Crystal record: Ba2EuSb2 (P-3m1)

Ba2EuSb2 was derived from Ba2SrSb2 (P-3m1; itself a constructed crystal) by replacing Sr by Eu.

PBEsol: plane-wave DFT (VASP), gave the structure
PET-OMat-S: machine-learned potential, relaxed for itself
r2SCAN: meta-GGA DFT (VASP), relaxed for itself
HSE12: hybrid DFT (VASP), relaxed for itself

Computing times, on virtual CPUs of a shared Intel Xeon server
Method | k-points | One run
PBEsol (VASP) | 5×5×4 | 8.3 min on 2 CPUs
r2SCAN (VASP) | 5×5×4 | 15 min on 4 CPUs
HSE06+SOC (VASP) | 3×3×2 | 8.1 min on 16 CPUs
HSE12 (VASP) | 3×3×2 | 4.9 min on 16 CPUs
HSE06 (VASP) | 3×3×2 | 4.9 min on 16 CPUs
PET-OMat-S | n/a | under 1 s on 1 CPU
One run is the wall time to compute the 5-atom cell from scratch, at fixed geometry with those k-points, plus any analysis of its bands, orbitals and charges, which differs between methods. Semilocal runs correct the energies, forces and stresses of HSE12 (VASP) and HSE06 (VASP) for a coarse k-mesh, and a single run's time leaves them out.

PBEsol: Without U the 4f levels lie too near the Fermi level. r2SCAN: Without U the 4f levels lie too near the Fermi level. HSE12: An open 4f shell can settle in one of several states. HSE12 is a refit of the screened hybrid HSE06, with more exact exchange. The spins were started parallel, and another order may lie lower.

The crystal is trigonal (P-3m1). Its primitive cell in POSCAR format:
Ba2EuSb2
1.0
5.6421 0 0
-2.821 4.8862 0
0 0 7.2292
Eu Sb Ba
1 2 2
Direct
0 0 0
0.3333 0.6667 0.8064
0.6667 0.3333 0.1936
0.3333 0.6667 0.3075
0.6667 0.3333 0.6925

Property | PBEsol | PET-OMat-S | r2SCAN | HSE12
Formation energy (eV/atom) | −0.968 | −0.959 | −1.192 | n/a
Spin moment per atom (μB) | 1.40 | n/a | 1.40 | 1.40
Volume per atom (Å³) | 39.86 | 42.62 | 42.25 | 42.41
Bulk modulus (GPa) | 29 | 26 | 28 | n/a
Shear modulus (GPa) | 12 | 11 | 11 | n/a
Debye temperature from elasticity (K) | 141 | 140 | 141 | n/a
Highest TO phonon at Γ (cm⁻¹) | 124 | 117 | 122 | n/a

It has no band gap in PBEsol.

At 0 K, PBEsol finds no imaginary vibration at the zone centre.